Relaxed structures: R-3 Ba2BiSbO6(11-20) on Pm-3m BaSnO3(110)

1 cell of Ba2BiSbO6(11-20) on 2 of BaSnO3(110), with [1-10-1] along [1-10]; the film is strained by −2.6% and −3.9% in the plane and +2.9% along its normal. The learned potential PET-MAD placed the film on the substrate, for up to three pairs of terminations. DFT then relaxed up to 6 Å on each side of the interface, with the rest of the substrate held and the rest of the film rigid, and the same atoms of each slab alone.

The interface (26 Ba, 6 Bi, 78 O, 6 Sb and 14 Sn atoms), relaxed in r2SCAN+rVV10:
130
Lattice="0 5.8312 0 -8.2465 0 0 0 0 51.84" pbc="T T F"
O -6.184 4.471 6.715
O -2.061 4.471 6.715
Ba -8.245 5.684 7.723
Ba -4.122 5.684 7.723
O -8.245 2.621 7.867
O -4.122 2.621 7.867
Sn -6.183 2.974 7.964
Sn -2.06 2.974 7.964
O -6.185 1.304 9.162
O -2.061 1.304 9.162
O -6.188 4.23 9.535
O -2.065 4.23 9.535
O -4.124 0.017 10.794
O -0.001 0.017 10.794
Ba -4.126 2.889 10.845
Ba -0.003 2.889 10.845
Sn -6.185 5.826 10.798
Sn -2.062 5.826 10.798
O -6.185 1.458 12.267
O -2.062 1.458 12.267
O -6.185 4.373 12.267
O -2.062 4.373 12.267
Ba -4.123 0 13.725
Ba 0 0 13.725
Sn -6.185 2.916 13.725
O -4.123 2.916 13.725
Sn -2.062 2.916 13.725
O 0 2.916 13.725
O -6.185 1.458 15.182
O -2.062 1.458 15.182
O -6.185 4.373 15.182
O -2.062 4.373 15.182
Sn -6.185 0 16.64
O -4.123 0 16.64
Sn -2.062 0 16.64
O 0 0 16.64
Ba -4.123 2.916 16.64
Ba 0 2.916 16.64
O -6.185 1.458 18.098
O -2.062 1.458 18.098
O -6.185 4.373 18.098
O -2.062 4.373 18.098
Ba -4.123 0 19.556
Ba 0 0 19.556
Sn -6.185 2.916 19.556
O -4.123 2.916 19.556
Sn -2.062 2.916 19.556
O 0 2.916 19.556
O -6.185 1.458 21.014
O -2.062 1.458 21.014
O -6.185 4.373 21.014
O -2.062 4.373 21.014
O -8.245 0.004 22.435
Sn -6.19 0 22.475
Sn -2.057 0 22.46
Ba -8.241 2.915 22.466
Ba -4.13 2.916 22.469
O -4.125 5.828 22.497
O -6.219 1.45 23.943
O -2.029 1.451 23.921
O -6.23 4.388 23.95
O -2.017 4.37 23.91
O -4.152 2.933 25.296
Ba -4.113 0.001 25.387
Ba -0.014 0 25.353
Sn -6.176 2.915 25.401
Sn -2.071 2.918 25.366
O -8.216 2.905 25.481
O -2.162 1.529 26.826
O -2.137 4.336 26.803
O -6.05 1.442 26.908
O -6.088 4.37 26.93
O -8.123 0.037 28.053
Ba 0 2.912 28.346
Sb -6.222 0.004 28.365
Ba -4.14 2.916 28.364
Bi -2.045 5.825 28.423
O -4.3 5.807 28.552
O -6.367 1.413 29.756
O -6.413 4.466 29.782
O -1.718 4.224 30.072
O -1.83 1.45 30.242
O -3.965 2.972 31.1
Ba -4.085 0.021 31.461
Bi -6.171 2.916 31.518
Sb -2.043 2.929 31.531
Ba -8.238 5.823 31.54
O -0.122 2.884 31.951
O -2.278 4.41 32.833
O -2.342 1.646 33.022
O -5.909 1.298 33.134
O -5.966 4.363 33.322
O -8.104 0.017 34.251
Sb -6.186 0.013 34.639
Bi -2.062 0.014 34.638
Ba -8.231 2.938 34.618
Ba -4.141 2.922 34.658
O -4.267 0.004 35.022
O -6.401 1.495 35.954
O -6.466 4.562 36.142
O -1.786 4.213 36.255
O -1.843 1.447 36.443
O -3.98 2.933 37.372
Ba -4.108 0.023 37.739
Ba -0.017 0.006 37.779
Bi -6.186 2.93 37.759
Sb -2.062 2.929 37.759
O -0.144 2.92 38.142
O -2.278 4.41 39.075
O -2.342 1.646 39.263
O -5.909 1.298 39.376
O -5.966 4.363 39.564
O -8.084 0.086 40.492
Ba -8.095 2.924 40.828
Sb -6.172 0.004 40.914
Ba -4.196 2.891 40.895
Bi -2.051 5.821 40.854
O -4.24 5.8 41.222
O -1.907 3.832 42.147
O -6.321 1.56 42.223
O -6.434 4.537 42.352
O -1.943 1.001 43.041
O -3.981 2.576 43.652
Sb -2.041 2.806 43.794
Ba -4.157 5.537 43.934
Bi -6.177 2.547 44.214
O -0.145 2.582 44.165
Ba -8.223 5.521 44.173
O -2.178 4.231 45.041
O -6.116 0.736 45.13

The strained slab of R-3 Ba2BiSbO6(11-20) alone (12 Ba, 6 Bi, 36 O and 6 Sb atoms), relaxed in r2SCAN+rVV10:
60
Lattice="0 5.8312 0 -8.2465 0 0 0 0 32" pbc="T T F"
O -2.127 2.21 7.092
O -6.082 4.565 7.165
Bi -2.079 0.396 7.989
O -8.12 0.327 8.119
Ba -0.025 3.255 8.057
Ba -4.099 3.242 8.274
Sb -6.209 0.136 8.428
O -4.266 0.34 8.565
O -6.289 1.948 9.144
O -1.842 4.252 9.859
O -1.948 1.393 9.975
O -6.333 4.926 10.068
O -4.021 2.974 10.995
Ba -4.049 0.057 11.306
Sb -2.087 2.944 11.291
Ba -0.163 0.031 11.364
Bi -6.199 2.964 11.36
O -0.172 2.859 11.686
O -2.283 4.411 12.635
O -2.348 1.646 12.824
O -5.914 1.298 12.936
O -5.971 4.363 13.124
O -8.109 0.018 14.053
Sb -6.191 0.014 14.441
Bi -2.067 0.015 14.441
Ba -8.236 2.939 14.421
Ba -4.146 2.922 14.46
O -4.272 0.005 14.824
O -6.406 1.495 15.756
O -6.471 4.562 15.945
O -1.791 4.214 16.057
O -1.848 1.448 16.245
O -3.986 2.933 17.174
Ba -4.113 0.023 17.541
Ba -0.022 0.007 17.581
Bi -6.191 2.93 17.562
Sb -2.068 2.929 17.562
O -0.149 2.92 17.945
O -2.283 4.411 18.877
O -2.348 1.646 19.066
O -5.914 1.298 19.178
O -5.971 4.363 19.366
O -8.089 0.086 20.295
Ba -8.1 2.924 20.631
Sb -6.177 0.004 20.716
Ba -4.202 2.891 20.698
Bi -2.056 5.821 20.657
O -4.245 5.8 21.025
O -1.913 3.832 21.949
O -6.327 1.561 22.026
O -6.439 4.537 22.155
O -1.949 1.002 22.843
O -3.986 2.577 23.454
Sb -2.046 2.807 23.596
Ba -4.162 5.537 23.737
Bi -6.182 2.548 24.016
O -0.15 2.582 23.967
Ba -8.229 5.522 23.976
O -2.183 4.232 24.843
O -6.121 0.737 24.932

The interface (26 Ba, 6 Bi, 78 O, 6 Sb and 14 Sn atoms), relaxed in r2SCAN+rVV10:
130
Lattice="0 5.8312 0 -8.2465 0 0 0 0 51.84" pbc="T T F"
O -6.184 4.471 6.693
O -2.061 4.471 6.693
Ba -8.245 5.684 7.701
Ba -4.122 5.684 7.701
O -8.245 2.621 7.845
O -4.122 2.621 7.845
Sn -6.183 2.974 7.942
Sn -2.06 2.974 7.942
O -6.185 1.304 9.141
O -2.061 1.304 9.141
O -6.188 4.23 9.513
O -2.065 4.23 9.513
O -4.124 0.017 10.772
O -0.001 0.017 10.772
Ba -4.126 2.889 10.823
Ba -0.003 2.889 10.823
Sn -6.185 5.826 10.776
Sn -2.062 5.826 10.776
O -6.185 1.458 12.245
O -2.062 1.458 12.245
O -6.185 4.373 12.245
O -2.062 4.373 12.245
Ba -4.123 0 13.703
Ba 0 0 13.703
Sn -6.185 2.916 13.703
O -4.123 2.916 13.703
Sn -2.062 2.916 13.703
O 0 2.916 13.703
O -6.185 1.458 15.161
O -2.062 1.458 15.161
O -6.185 4.373 15.161
O -2.062 4.373 15.161
Sn -6.185 0 16.619
O -4.123 0 16.619
Sn -2.062 0 16.619
O 0 0 16.619
Ba -4.123 2.916 16.619
Ba 0 2.916 16.619
O -6.185 1.458 18.076
O -2.062 1.458 18.076
O -6.185 4.373 18.076
O -2.062 4.373 18.076
Ba -4.123 0 19.534
Ba 0 0 19.534
Sn -6.185 2.916 19.534
O -4.123 2.916 19.534
Sn -2.062 2.916 19.534
O 0 2.916 19.534
O -6.185 1.458 20.992
O -2.062 1.458 20.992
O -6.185 4.373 20.992
O -2.062 4.373 20.992
O -8.245 0.001 22.413
Sn -2.057 0 22.439
Ba -8.241 2.916 22.444
Ba -4.13 2.915 22.448
Sn -6.19 0 22.454
O -4.125 5.831 22.476
O -6.224 1.444 23.928
O -2.022 1.459 23.89
O -6.226 4.381 23.921
O -2.022 4.38 23.897
Ba -0.015 0 25.331
O -4.152 2.916 25.273
Sn -2.072 2.915 25.344
Ba -4.114 0 25.366
Sn -6.176 2.917 25.38
O -8.216 2.914 25.461
O -2.151 1.499 26.783
O -2.15 4.307 26.803
O -6.071 1.462 26.906
O -6.063 4.39 26.89
O -8.122 5.824 28.03
Sb -6.221 0.001 28.344
Ba -4.14 2.918 28.343
Ba 0 2.924 28.326
Bi -2.044 0.01 28.402
O -4.3 0.006 28.533
O -6.385 4.428 29.737
O -6.397 1.375 29.758
O -1.727 1.613 30.051
O -1.818 4.388 30.221
O -3.963 2.879 31.079
Ba -4.083 5.82 31.44
Ba -8.236 0.02 31.519
Bi -6.171 2.926 31.497
Sb -2.042 2.912 31.51
O -0.121 2.946 31.93
O -2.277 1.43 32.812
O -2.342 4.194 33.001
O -5.908 4.543 33.113
O -5.965 1.478 33.301
O -8.103 5.823 34.23
Ba -8.23 2.902 34.597
Ba -4.14 2.919 34.637
Sb -6.185 5.827 34.617
Bi -2.062 5.826 34.617
O -4.266 0.005 35.001
O -6.401 4.346 35.933
O -6.465 1.279 36.121
O -1.785 1.627 36.234
O -1.842 4.393 36.422
O -3.98 2.908 37.351
Bi -6.185 2.911 37.738
Sb -2.062 2.912 37.738
Ba -4.107 5.818 37.718
Ba -0.017 0.003 37.758
O -0.143 2.921 38.121
O -2.277 1.43 39.053
O -2.342 4.194 39.242
O -5.908 4.543 39.355
O -5.965 1.478 39.543
O -8.084 0.009 40.477
Ba -8.1 2.894 40.818
Bi -2.05 5.779 40.835
Sb -6.168 0.004 40.888
Ba -4.203 2.903 40.903
O -4.237 0.016 41.206
O -1.885 3.837 42.172
O -6.365 4.429 42.231
O -6.399 1.459 42.303
O -1.927 1.008 43.019
O -3.981 2.568 43.649
Sb -2.038 2.796 43.81
Ba -4.149 5.525 43.918
Ba -8.206 5.501 44.114
Bi -6.182 2.502 44.242
O -0.149 2.576 44.219
O -2.183 4.244 45.032
O -6.111 0.693 45.152

The strained slab of R-3 Ba2BiSbO6(11-20) alone (12 Ba, 6 Bi, 36 O and 6 Sb atoms), relaxed in r2SCAN+rVV10:
60
Lattice="0 5.8312 0 -8.2465 0 0 0 0 32" pbc="T T F"
O -2.128 2.215 7.047
O -6.078 4.524 7.151
Bi -2.075 0.404 7.944
O -8.118 0.293 8.067
Ba -0.043 3.245 8.091
Ba -4.106 3.22 8.267
Sb -6.209 0.114 8.392
O -4.265 0.327 8.537
O -6.302 1.914 9.131
O -1.883 1.459 9.875
O -1.907 4.324 9.959
O -6.339 4.892 10.026
O -4.024 2.904 10.991
Ba -4.039 0.014 11.276
Ba -0.155 0.028 11.349
Sb -2.091 2.91 11.296
Bi -6.198 2.974 11.36
O -0.171 2.914 11.676
O -2.283 1.433 12.635
O -2.347 4.197 12.824
O -5.914 4.545 12.936
O -5.971 1.48 13.124
O -8.108 5.826 14.053
Ba -8.236 2.905 14.42
Sb -6.191 5.83 14.441
Bi -2.067 5.829 14.441
Ba -4.145 2.922 14.46
O -4.272 0.008 14.824
O -6.406 4.349 15.756
O -6.471 1.282 15.945
O -1.79 1.63 16.057
O -1.847 4.396 16.245
O -3.985 2.91 17.174
Ba -4.112 5.821 17.541
Ba -0.022 0.006 17.581
Bi -6.19 2.914 17.561
Sb -2.067 2.914 17.562
O -0.149 2.924 17.945
O -2.283 1.433 18.877
O -2.347 4.197 19.066
O -5.914 4.545 19.178
O -5.971 1.48 19.366
O -8.089 0.012 20.3
Ba -8.106 2.897 20.641
Sb -6.173 0.007 20.711
Ba -4.208 2.906 20.727
Bi -2.055 5.782 20.658
O -4.242 0.019 21.029
O -1.891 3.84 21.995
O -6.404 1.462 22.127
O -6.371 4.432 22.054
O -1.933 1.011 22.842
O -3.986 2.571 23.472
Sb -2.043 2.799 23.633
Ba -4.154 5.528 23.741
Ba -8.211 5.503 23.937
O -0.154 2.579 24.043
Bi -6.187 2.505 24.066
O -2.188 4.247 24.855
O -6.117 0.696 24.975
